Relaxed structures from a DFT study of these cases:
- a Si vacancy near the interface of nitrided SiO2 on 4H-SiC(11-20)
- a Si vacancy with added 4 H near the interface of nitrided SiO2 on 4H-SiC(11-20)

They can include metastable forms and reference structures, such as a clean host or a free molecule. Learned potentials proposed many of the starting structures, and made any amorphous part.

A periodic cell (C68H4N12O60Si106, charge -2), relaxed in r2SCAN:
250
Lattice="10.6618 0 0 0 10.0772 0 0.2082 1.0451 27.3764" pbc="T T T"
Si 2.623 0.166 0.598
C 2.71 2.128 0.555
Si 0.933 2.878 0.636
Si 8.002 0.399 0.728
Si 9.937 5.383 0.683
Si 6.185 7.813 0.708
C 6.289 9.688 0.694
Si 6.253 2.851 0.783
N 0.863 4.641 0.844
Si 4.574 5.284 0.776
Si 0.924 7.837 0.768
N 0.992 9.602 0.839
N 7.84 2.15 0.9
N 6.199 4.604 0.888
N 4.609 7.037 0.892
N 9.996 7.135 0.888
C 0.026 2.125 2.124
C 8.92 4.665 2.117
C 7.192 7.169 2.14
C 3.605 9.656 2.119
C 8.949 9.698 2.149
Si 0.062 0.235 2.17
Si 5.362 0.261 2.199
C 5.332 2.144 2.237
Si 3.568 2.743 2.203
Si 8.896 2.775 2.177
C 3.568 4.64 2.211
Si 1.804 5.27 2.204
Si 7.149 5.282 2.197
C 1.861 7.151 2.21
Si 3.632 7.75 2.205
Si 8.966 7.796 2.179
Si 2.704 0.217 3.712
Si 8.055 0.246 3.738
C 2.678 2.116 3.717
C 8.049 2.149 3.743
Si 0.902 2.75 3.725
C 0.92 4.643 3.74
C 6.271 4.659 3.75
Si 9.806 5.281 3.731
C 9.815 7.183 3.74
Si 6.284 7.797 3.73
C 0.923 9.685 3.731
C 6.271 9.69 3.719
Si 6.255 2.766 3.765
Si 4.48 5.272 3.763
C 4.502 7.174 3.753
Si 0.942 7.792 3.754
Si 0.044 0.237 5.287
Si 5.379 0.239 5.276
C 5.366 2.134 5.279
C 10.696 2.131 5.267
Si 3.584 2.75 5.279
Si 8.922 2.76 5.296
C 3.588 4.639 5.28
C 8.923 4.649 5.268
Si 1.811 5.271 5.289
Si 7.148 5.282 5.295
C 1.825 7.169 5.276
C 7.16 7.176 5.257
Si 3.604 7.795 5.289
Si 8.934 7.797 5.29
C 3.598 9.684 5.253
C 8.929 9.687 5.271
C 2.7 2.132 6.809
C 8.033 2.136 6.823
Si 0.923 2.755 6.823
Si 6.255 2.76 6.831
C 0.925 4.644 6.815
C 6.261 4.649 6.819
Si 4.484 5.276 6.829
Si 9.812 5.279 6.828
C 4.488 7.172 6.808
C 9.819 7.173 6.814
Si 0.933 7.795 6.824
Si 6.265 7.799 6.809
C 0.931 9.685 6.817
C 6.261 9.687 6.801
Si 2.707 10.315 6.818
Si 8.038 10.317 6.83
C 5.366 2.13 8.344
C 3.593 4.647 8.348
C 1.826 7.171 8.336
C 7.148 7.18 8.317
C 3.595 9.687 8.346
C 10.697 2.132 8.35
Si 3.593 2.758 8.367
Si 8.919 2.757 8.383
C 8.923 4.646 8.356
Si 1.817 5.277 8.364
Si 7.148 5.289 8.376
Si 3.602 7.797 8.36
Si 8.924 7.792 8.37
C 8.927 9.684 8.356
Si 5.377 10.313 8.361
Si 10.7 10.314 8.378
C 2.698 2.137 9.897
C 8.031 2.128 9.911
Si 0.92 2.754 9.907
Si 6.25 2.764 9.898
C 0.925 4.642 9.887
C 6.259 4.64 9.888
Si 4.495 5.28 9.898
Si 9.804 5.279 9.918
C 4.496 7.175 9.874
C 9.83 7.172 9.885
Si 0.937 7.796 9.886
Si 6.276 7.79 9.913
C 0.932 9.685 9.909
C 6.263 9.683 9.877
Si 2.707 10.32 9.909
Si 8.037 10.307 9.923
C 7.247 7.086 11.267
C 10.701 2.119 11.434
C 5.363 2.17 11.407
Si 3.592 2.775 11.447
C 8.924 4.622 11.45
C 3.612 4.657 11.417
Si 1.835 5.275 11.423
C 1.837 7.18 11.386
Si 3.637 7.816 11.428
C 3.595 9.709 11.433
Si 5.395 10.325 11.434
Si 8.913 2.737 11.482
Si 7.143 5.288 11.454
Si 8.929 7.785 11.466
C 8.926 9.68 11.45
Si 10.699 10.298 11.481
C 6.258 9.879 12.939
C 2.668 2.15 13.024
Si 0.895 2.721 13.005
Si 6.252 2.77 12.993
C 0.941 4.627 12.962
C 6.284 4.664 13.022
Si 4.519 5.306 12.977
Si 9.842 5.281 12.966
C 4.415 7.15 12.953
C 9.892 7.164 12.96
Si 0.992 7.783 12.962
Si 2.706 10.34 12.995
Si 8.027 10.254 13.037
C 8.032 2.128 13.051
C 0.954 9.671 13.067
N 2.051 7.109 14.214
N 10.596 1.99 14.317
N 5.212 2.188 14.285
N 3.513 4.633 14.295
Si 5.349 10.489 14.349
Si 1.916 5.371 14.386
N 9.016 9.569 14.363
Si 9.015 2.768 14.535
Si 3.647 2.893 14.455
Si 7.273 5.433 14.494
N 7.412 7.082 14.528
Si 8.911 7.775 14.489
Si 3.646 7.854 14.452
C 3.651 9.712 14.479
Si 10.586 10.315 14.543
C 9.043 4.646 14.556
H 3.119 10.059 15.374
O 6.327 10.184 15.6
O 0.989 5.116 15.725
O 9.867 7.136 15.734
H 8.452 2.256 15.807
O 6.475 4.78 15.791
Si 10.047 5.512 15.881
O 4.178 7.331 15.904
O 3.11 2.535 15.985
O 0.459 9.906 16.077
O 4.166 4.674 17.139
Si 5.767 5.003 17.188
Si 6.419 10.006 17.153
Si 3.335 3.32 17.39
O 9.594 5.059 17.393
Si 4.687 7.566 17.403
O 7.819 9.346 17.571
O 5.877 6.521 17.731
O 5.198 9.078 17.656
Si 0.552 9.96 17.691
O 6.437 1.367 17.858
O 0.418 1.428 18.139
O 1.916 3.586 18.103
O 6.399 3.982 18.28
O 1.974 9.411 18.251
O 4.212 2.477 18.488
O 3.488 7.32 18.479
O 10.111 9.151 18.594
Si 5.816 2.549 18.72
Si 0.958 2.658 19.005
Si 9.903 5.018 18.959
Si 8.55 9.29 18.993
O 0.468 6.03 19.32
Si 2.777 8.495 19.314
O 10.337 3.534 19.453
O 7.913 8.033 19.795
O 8.651 5.492 19.896
O 8.272 10.586 19.952
O 3.942 9.34 20.059
O 1.822 2.15 20.282
O 6.273 2.326 20.252
O 1.823 7.899 20.495
Si 0.689 6.786 20.73
Si 8.461 6.865 20.747
Si 7.202 1.203 20.951
O 9.927 7.396 21.23
Si 4.564 9.782 21.469
O 6.151 10.143 21.473
Si 2.352 1.827 21.748
O 3.746 1.033 21.875
O 1.059 5.718 21.908
O 7.489 6.626 22.018
O 8.06 1.96 22.115
O 1.171 0.971 22.474
O 4.303 8.578 22.524
O 2.64 3.163 22.629
O 9.691 4.119 22.642
O 7.011 4.221 22.928
Si 8.334 3.276 23.022
Si 0.189 5.162 23.156
Si 6.854 5.801 23.269
O 5.314 6.307 23.535
Si 4.94 7.881 23.827
O 10.185 6.37 23.972
O 6.391 8.533 24.049
Si 1.02 10.84 24.067
Si 2.31 3.388 24.194
O 1.201 4.544 24.249
O 10.132 10.715 24.438
O 1.908 9.583 24.518
O 8.589 2.789 24.557
O 7.692 5.988 24.654
O 1.64 2.056 24.822
O 8.883 8.262 25.043
O 7.556 10.526 25
O 3.599 3.74 25.084
Si 9.097 6.662 25.11
O 4.003 8.216 25.121
Si 8.89 1.336 25.188
Si 7.427 8.937 25.192
Si 2.847 9.166 25.767
Si 4.032 3.989 26.62
O 9.529 6.123 26.573
O 6.895 8.403 26.612
O 3.386 10.487 26.605
O 9.157 1.318 26.773
O 5.586 3.472 26.823
H 0.403 3.615 26.773
O 4.102 5.619 26.836
O 1.878 8.364 26.785
H 5.959 11.08 27.181

A periodic cell (C68H4N12O60Si106, charge +1, net moment 1 μB), relaxed in r2SCAN:
250
Lattice="10.6618 0 0 0 10.0772 0 0.2082 1.0451 27.3764" pbc="T T T"
Si 2.639 0.174 0.597
C 2.729 2.135 0.566
Si 0.955 2.885 0.635
Si 8.022 0.405 0.725
Si 9.956 5.39 0.682
Si 6.204 7.819 0.714
C 6.308 9.693 0.705
Si 6.272 2.858 0.784
Si 4.592 5.29 0.78
Si 0.939 7.846 0.772
N 7.857 2.155 0.915
N 0.88 4.647 0.86
N 6.215 4.61 0.907
N 4.629 7.042 0.917
N 10.013 7.14 0.907
N 1.009 9.609 0.857
C 0.046 2.133 2.137
C 8.938 4.673 2.13
C 3.623 9.664 2.133
Si 0.079 0.244 2.17
Si 5.38 0.268 2.2
Si 3.587 2.749 2.203
Si 8.916 2.782 2.176
C 3.586 4.646 2.227
Si 1.823 5.278 2.206
Si 7.168 5.29 2.202
C 1.877 7.159 2.227
C 7.207 7.177 2.165
Si 3.649 7.758 2.211
Si 8.982 7.804 2.183
C 8.966 9.705 2.162
C 5.352 2.151 2.252
Si 2.723 0.224 3.71
Si 8.073 0.254 3.733
C 2.698 2.123 3.734
Si 0.922 2.757 3.722
Si 9.824 5.288 3.728
Si 6.301 7.804 3.741
C 0.943 9.692 3.746
C 6.29 9.696 3.735
C 8.068 2.156 3.756
Si 6.275 2.772 3.765
C 0.937 4.65 3.756
C 6.287 4.666 3.77
Si 4.497 5.278 3.766
C 4.52 7.18 3.777
C 9.832 7.189 3.758
Si 0.96 7.799 3.755
Si 0.064 0.245 5.28
Si 5.399 0.245 5.272
C 0.053 2.139 5.282
C 5.385 2.14 5.298
Si 3.603 2.756 5.277
Si 8.941 2.767 5.289
C 3.605 4.646 5.302
C 8.94 4.657 5.282
Si 1.827 5.277 5.287
Si 7.165 5.289 5.297
C 1.844 7.175 5.297
C 7.176 7.183 5.298
Si 3.621 7.803 5.293
Si 8.951 7.806 5.288
C 3.619 9.691 5.271
C 8.949 9.694 5.282
C 2.719 2.139 6.832
C 8.05 2.144 6.835
Si 0.941 2.762 6.818
Si 6.274 2.768 6.827
C 0.94 4.651 6.833
C 6.274 4.658 6.843
Si 4.496 5.277 6.834
Si 9.827 5.285 6.819
C 4.508 7.176 6.845
C 9.835 7.18 6.832
Si 0.949 7.802 6.819
Si 6.285 7.806 6.832
C 0.952 9.69 6.832
C 6.282 9.694 6.82
Si 2.725 10.324 6.809
Si 8.06 10.327 6.815
Si 5.397 10.333 8.345
C 5.384 2.149 8.369
C 10.716 2.138 8.366
Si 3.607 2.763 8.371
Si 8.938 2.765 8.367
C 3.601 4.652 8.381
C 8.933 4.653 8.366
Si 1.823 5.278 8.364
Si 7.16 5.286 8.374
C 1.84 7.176 8.364
C 7.171 7.18 8.394
Si 3.609 7.809 8.352
Si 8.947 7.806 8.358
C 3.619 9.694 8.363
C 8.951 9.694 8.36
Si 0.063 10.325 8.366
C 2.717 2.139 9.933
C 8.045 2.146 9.915
Si 0.927 2.755 9.909
Si 6.269 2.766 9.905
C 0.925 4.644 9.904
C 6.266 4.671 9.926
Si 4.489 5.269 9.914
Si 9.807 5.277 9.904
C 4.522 7.17 9.928
C 9.835 7.174 9.895
Si 0.941 7.805 9.876
Si 6.298 7.83 9.926
C 0.961 9.689 9.925
C 6.291 9.7 9.87
Si 2.729 10.323 9.893
Si 8.073 10.332 9.893
Si 3.533 7.837 11.307
C 5.39 2.122 11.443
C 10.7 2.136 11.448
Si 1.807 5.248 11.436
C 1.829 7.164 11.424
Si 8.99 7.827 11.431
C 8.972 9.709 11.43
Si 5.445 10.276 11.418
Si 3.597 2.746 11.486
Si 8.91 2.764 11.464
C 3.598 4.669 11.463
C 8.894 4.666 11.455
Si 7.116 5.33 11.476
C 7.15 7.277 11.539
C 3.635 9.675 11.462
Si 10.737 10.319 11.476
C 6.747 7.956 12.862
C 6.401 9.507 12.902
C 8.005 2.142 13.04
Si 0.881 2.709 13.019
Si 6.232 2.765 12.997
C 0.904 4.608 12.978
C 6.197 4.704 13.028
Si 9.822 5.295 12.962
C 9.896 7.185 12.961
Si 0.99 7.791 12.991
Si 2.722 10.293 13.017
Si 8.109 10.31 12.991
C 2.664 2.102 13.06
Si 4.397 5.3 13.065
C 0.964 9.675 13.092
N 7.281 7.282 14.064
N 5.231 2.036 14.24
N 2.016 7.048 14.223
N 10.558 2.029 14.336
N 3.436 4.555 14.347
N 9.034 9.621 14.338
Si 5.421 10.316 14.328
Si 1.825 5.316 14.432
Si 7.184 5.493 14.401
Si 3.635 7.627 14.394
Si 8.919 7.879 14.403
C 3.734 9.516 14.387
Si 3.648 2.789 14.499
Si 8.962 2.797 14.542
C 8.935 4.715 14.525
Si 10.614 10.355 14.586
H 3.262 9.743 15.357
O 6.409 10.048 15.555
O 0.832 5.182 15.73
O 9.52 7.138 15.739
H 8.384 2.307 15.81
O 6.454 5.121 15.787
O 4.258 7.205 15.825
Si 9.889 5.531 15.919
O 3.174 2.439 16.027
O 0.465 9.899 16.084
O 4.163 4.638 17.086
Si 6.376 9.972 17.146
Si 5.731 5.057 17.219
Si 3.341 3.288 17.43
O 9.456 5.091 17.407
Si 4.599 7.558 17.383
O 5.076 9.092 17.519
O 7.734 9.287 17.614
O 6.362 1.373 17.738
Si 0.524 9.989 17.73
O 5.774 6.545 17.839
O 0.342 1.462 18.105
O 1.893 3.561 18.057
O 6.44 3.958 18.153
O 3.312 7.337 18.324
O 1.952 9.502 18.31
O 4.228 2.515 18.548
O 10.067 9.135 18.546
Si 5.845 2.55 18.691
Si 0.91 2.673 18.998
Si 9.825 5.039 18.985
Si 8.52 9.268 19.022
O 0.395 6.053 19.29
Si 2.736 8.488 19.311
O 10.284 3.552 19.406
O 7.882 8.025 19.825
O 8.585 5.494 19.925
O 8.282 10.592 19.93
O 4.01 9.18 20.022
O 6.355 2.343 20.189
O 1.76 2.175 20.27
O 1.788 7.883 20.473
Si 0.649 6.775 20.727
Si 8.425 6.866 20.799
Si 7.219 1.204 20.952
O 9.901 7.4 21.236
Si 4.571 9.737 21.433
O 6.146 10.147 21.418
O 3.717 0.992 21.711
Si 2.34 1.813 21.722
O 1.028 5.686 21.868
O 8.052 1.949 22.125
O 7.466 6.63 22.063
O 1.179 0.954 22.467
O 4.316 8.587 22.539
O 2.692 3.12 22.618
O 9.686 4.094 22.632
O 7.006 4.212 22.943
Si 8.328 3.267 23.038
Si 0.186 5.134 23.146
Si 6.839 5.785 23.312
O 5.304 6.301 23.57
Si 4.948 7.882 23.846
O 10.182 6.337 23.969
O 6.403 8.528 24.063
Si 1.031 10.833 24.066
Si 2.338 3.372 24.178
O 1.228 4.527 24.21
O 10.144 10.712 24.441
O 1.918 9.578 24.523
O 8.591 2.782 24.569
O 7.692 5.968 24.687
O 1.662 2.049 24.814
O 8.898 8.245 25.046
O 7.573 10.515 25.028
O 3.613 3.739 25.087
Si 9.106 6.644 25.113
O 4.019 8.223 25.141
Si 8.906 1.329 25.196
Si 7.445 8.925 25.202
Si 2.858 9.171 25.77
Si 4.051 3.995 26.616
O 9.549 6.119 26.583
O 6.924 8.393 26.634
O 3.399 10.491 26.619
O 9.183 1.323 26.785
O 5.603 3.477 26.835
H 0.417 3.62 26.779
O 1.896 8.369 26.802
O 4.117 5.623 26.85
H 5.977 11.082 27.19

A periodic cell (C68H4N12O60Si106, charge +1, net moment 1 μB), relaxed in r2SCAN:
250
Lattice="10.6618 0 0 0 10.0772 0 0.2082 1.0451 27.3764" pbc="T T T"
Si 2.625 0.177 0.593
C 2.715 2.138 0.561
Si 0.94 2.889 0.633
Si 8.007 0.41 0.722
Si 9.94 5.394 0.681
Si 6.188 7.825 0.712
C 6.293 9.699 0.703
Si 6.259 2.863 0.784
Si 4.577 5.295 0.776
Si 0.924 7.849 0.77
N 7.843 2.16 0.915
N 6.201 4.615 0.905
N 0.865 4.651 0.859
N 4.614 7.047 0.911
N 9.998 7.144 0.906
N 0.995 9.613 0.853
C 0.031 2.137 2.136
C 8.923 4.678 2.131
C 3.607 9.669 2.13
Si 0.064 0.248 2.168
Si 5.364 0.274 2.198
Si 3.572 2.754 2.199
Si 8.902 2.787 2.177
C 3.571 4.651 2.223
Si 1.808 5.283 2.204
Si 7.154 5.295 2.201
C 1.861 7.164 2.226
C 7.192 7.182 2.163
Si 3.633 7.763 2.207
Si 8.967 7.809 2.183
C 8.95 9.71 2.16
C 5.337 2.157 2.251
Si 2.706 0.23 3.707
Si 8.057 0.259 3.733
C 2.683 2.129 3.731
Si 0.907 2.762 3.721
Si 9.809 5.293 3.729
Si 6.284 7.81 3.737
C 0.925 9.697 3.744
C 6.274 9.702 3.733
C 8.053 2.161 3.757
Si 6.26 2.778 3.764
C 0.922 4.655 3.755
C 6.273 4.672 3.769
Si 4.482 5.285 3.761
C 4.503 7.186 3.771
C 9.815 7.194 3.76
Si 0.943 7.804 3.755
Si 0.046 0.251 5.28
Si 5.38 0.252 5.268
C 5.37 2.147 5.298
C 10.7 2.144 5.282
Si 3.587 2.763 5.274
Si 8.927 2.772 5.291
C 3.591 4.653 5.296
C 8.926 4.662 5.284
Si 1.813 5.284 5.286
Si 7.152 5.295 5.297
C 1.824 7.181 5.296
C 7.158 7.189 5.294
Si 3.603 7.809 5.286
Si 8.934 7.811 5.292
C 3.6 9.698 5.268
C 8.931 9.699 5.284
C 2.704 2.147 6.827
C 8.036 2.148 6.839
Si 0.927 2.768 6.818
Si 6.26 2.776 6.827
C 0.928 4.655 6.832
C 6.263 4.666 6.844
Si 4.482 5.289 6.826
Si 9.817 5.289 6.823
C 4.483 7.186 6.833
C 9.815 7.184 6.839
Si 0.929 7.808 6.821
Si 6.258 7.814 6.822
C 0.931 9.697 6.832
C 6.262 9.7 6.817
Si 2.704 10.332 6.807
Si 8.041 10.332 6.818
Si 3.582 7.816 8.349
Si 5.368 10.344 8.334
C 10.704 2.142 8.369
C 5.37 2.16 8.37
Si 3.591 2.776 8.366
Si 8.928 2.766 8.372
C 3.594 4.663 8.369
C 8.929 4.654 8.374
Si 1.813 5.286 8.363
Si 7.157 5.29 8.375
C 1.805 7.183 8.366
C 7.155 7.185 8.383
Si 8.928 7.808 8.369
C 3.591 9.706 8.36
C 8.929 9.695 8.367
Si 10.704 10.327 8.369
C 8.035 2.139 9.922
C 2.704 2.154 9.925
Si 0.919 2.762 9.912
Si 6.265 2.781 9.901
C 0.931 4.651 9.912
C 6.274 4.683 9.931
Si 4.492 5.295 9.89
Si 9.807 5.272 9.917
C 4.488 7.194 9.887
C 9.776 7.17 9.934
Si 0.92 7.801 9.9
Si 6.238 7.839 9.874
C 0.927 9.69 9.928
C 6.26 9.709 9.871
Si 2.697 10.337 9.897
Si 8.047 10.325 9.899
C 5.389 2.16 11.445
C 3.65 4.683 11.449
Si 1.848 5.263 11.432
C 1.844 7.172 11.41
Si 3.606 7.833 11.395
C 3.588 9.714 11.445
C 8.936 9.685 11.447
Si 5.362 10.339 11.37
C 10.695 2.129 11.457
Si 8.899 2.726 11.481
Si 3.592 2.779 11.467
C 8.907 4.647 11.473
Si 7.123 5.31 11.498
Si 8.931 7.817 11.491
Si 10.711 10.306 11.485
C 7.014 7.295 11.585
N 6.088 7.956 12.624
C 4.739 7.3 12.926
C 6.242 9.479 12.867
C 2.674 2.141 13.048
Si 0.892 2.697 13.03
Si 6.276 2.757 13.011
C 0.971 4.605 12.983
Si 9.882 5.24 12.97
Si 4.572 5.318 12.989
C 9.896 7.124 12.974
Si 1.021 7.772 12.976
Si 8.058 10.183 13.021
Si 2.694 10.337 13.01
C 7.999 2.045 13.064
C 6.33 4.68 13.077
C 0.946 9.651 13.084
N 5.248 2.071 14.247
N 2.156 7.071 14.159
N 10.57 1.939 14.327
N 3.58 4.628 14.289
Si 1.966 5.348 14.394
N 8.986 9.46 14.355
Si 5.342 10.374 14.353
Si 3.681 2.858 14.464
Si 7.393 5.449 14.513
Si 8.93 7.657 14.491
Si 3.696 7.843 14.456
C 3.64 9.683 14.484
Si 8.998 2.701 14.561
C 9.084 4.598 14.57
Si 10.581 10.26 14.578
H 3.146 10.023 15.404
O 6.386 10.015 15.52
O 1.033 5.136 15.728
H 8.414 2.219 15.83
O 6.534 5.079 15.832
O 9.774 7.047 15.781
Si 10.087 5.428 15.945
O 4.316 7.327 15.861
O 3.166 2.542 15.983
O 0.439 9.852 16.085
O 4.2 4.688 17.104
Si 6.434 10.01 17.121
Si 5.775 5.083 17.248
Si 3.37 3.331 17.411
O 9.626 4.966 17.417
Si 4.665 7.617 17.425
O 5.157 9.147 17.599
O 7.801 9.324 17.569
O 6.45 1.435 17.657
Si 0.542 9.972 17.723
O 5.844 6.585 17.829
O 0.394 1.454 18.092
O 1.937 3.566 18.088
O 6.457 3.996 18.215
O 1.976 9.474 18.275
O 3.403 7.364 18.39
O 4.27 2.496 18.472
O 10.1 9.129 18.569
Si 5.88 2.552 18.661
Si 0.979 2.637 19.016
Si 9.917 4.988 19.013
Si 8.543 9.254 19.004
O 0.463 6.03 19.315
Si 2.758 8.517 19.33
O 10.372 3.514 19.49
O 7.898 7.987 19.765
O 8.641 5.467 19.894
O 8.285 10.559 19.931
O 3.983 9.279 20.051
O 6.346 2.288 20.162
O 1.853 2.095 20.255
O 1.801 7.908 20.484
Si 0.677 6.786 20.74
Si 8.444 6.842 20.759
Si 7.23 1.183 20.952
O 9.908 7.396 21.213
Si 4.583 9.755 21.474
O 6.166 10.134 21.452
Si 2.366 1.803 21.747
O 3.761 1.01 21.838
O 1.051 5.715 21.9
O 7.471 6.612 22.017
O 8.072 1.96 22.098
O 1.183 0.952 22.467
O 4.318 8.564 22.532
O 2.656 3.145 22.613
O 9.692 4.118 22.633
O 7.011 4.208 22.924
Si 8.339 3.272 23.023
Si 0.192 5.153 23.16
Si 6.848 5.784 23.283
O 5.313 6.294 23.555
Si 4.947 7.869 23.845
O 10.193 6.363 23.976
O 6.398 8.522 24.062
Si 1.028 10.831 24.066
Si 2.325 3.379 24.182
O 1.216 4.533 24.236
O 10.141 10.71 24.441
O 1.914 9.575 24.522
O 8.595 2.781 24.553
O 7.702 5.973 24.656
O 1.657 2.048 24.812
O 7.564 10.52 25.017
O 3.607 3.739 25.083
Si 9.103 6.655 25.111
O 4.013 8.214 25.138
O 8.89 8.254 25.054
Si 8.899 1.331 25.189
Si 7.436 8.931 25.201
Si 2.853 9.165 25.77
Si 4.039 3.998 26.613
O 9.532 6.122 26.582
O 6.909 8.401 26.631
O 3.389 10.488 26.618
O 9.166 1.329 26.78
O 5.591 3.481 26.835
H 0.4 3.623 26.779
O 4.104 5.626 26.846
O 1.885 8.369 26.801
H 5.962 11.088 27.187
